Relaxed crystal structures

NaAlSi (P63/mmc), relaxed in r2SCAN:
{"group": "P6_3/mmc", "cell": {"a": 4.181, "c": 9.262}, "sites": [["Na", "2a", 0, 0, 0], ["Al", "2c", "1/3", "2/3", 0.25], ["Si", "2d", "1/3", "2/3", 0.75]]}

K2BaAl3Si3 (P63/mcm), relaxed in r2SCAN:
{"group": "P6_3/mcm", "cell": {"a": 7.367, "c": 10.697}, "sites": [["K", "4d", "1/3", "2/3", 0], ["Al", "6g", 0.3365, 0, 0.25], ["Si", "6g", 0.6705, 0, 0.25], ["Ba", "2b", 0, 0, 0]]}

Cs2RbAl3Si3 (P63/mcm), relaxed in r2SCAN:
{"group": "P6_3/mcm", "cell": {"a": 7.374, "c": 12.243}, "sites": [["Cs", "4d", "1/3", "2/3", 0], ["Al", "6g", 0.3319, 0, 0.25], ["Si", "6g", 0.6676, 0, 0.25], ["Rb", "2b", 0, 0, 0]]}

NaSiB (P63/mmc), relaxed in r2SCAN:
{"group": "P6_3/mmc", "cell": {"a": 3.464, "c": 9.197}, "sites": [["Na", "2a", 0, 0, 0], ["B", "2c", "1/3", "2/3", 0.25], ["Si", "2d", "1/3", "2/3", 0.75]]}

Na2LiSi3B3 (P63/mcm), relaxed in r2SCAN:
{"group": "P6_3/mcm", "cell": {"a": 5.971, "c": 8.879}, "sites": [["Na", "4d", "1/3", "2/3", 0], ["B", "6g", 0.3338, 0, 0.25], ["Si", "6g", 0.6702, 0, 0.25], ["Li", "2b", 0, 0, 0]]}

Na2CaSi3B3 (P63/mcm), relaxed in r2SCAN:
{"group": "P6_3/mcm", "cell": {"a": 6.052, "c": 8.928}, "sites": [["Na", "4d", "1/3", "2/3", 0], ["B", "6g", 0.3291, 0, 0.25], ["Si", "6g", 0.6631, 0, 0.25], ["Ca", "2b", 0, 0, 0]]}

Nb5Si3P (P63/mcm), relaxed in r2SCAN:
{"group": "P6_3/mcm", "cell": {"a": 7.783, "c": 5.351}, "sites": [["Nb", "4d", "1/3", "2/3", 0], ["Nb", "6g", 0.265, 0, 0.25], ["Si", "6g", 0.5992, 0, 0.25], ["P", "2b", 0, 0, 0]]}

Nb10Si6P (P-31m), no spin, relaxed in r2SCAN:
{"group": "P-31m", "cell": {"a": 7.677, "c": 5.29}, "sites": [["Nb", "2c", "1/3", "2/3", 0], ["Nb", "2d", "1/3", "2/3", 0.5], ["Nb", "6k", 0.258, 0, 0.2618], ["Si", "6k", 0.6039, 0, 0.2521], ["P", "1a", 0, 0, 0]]}
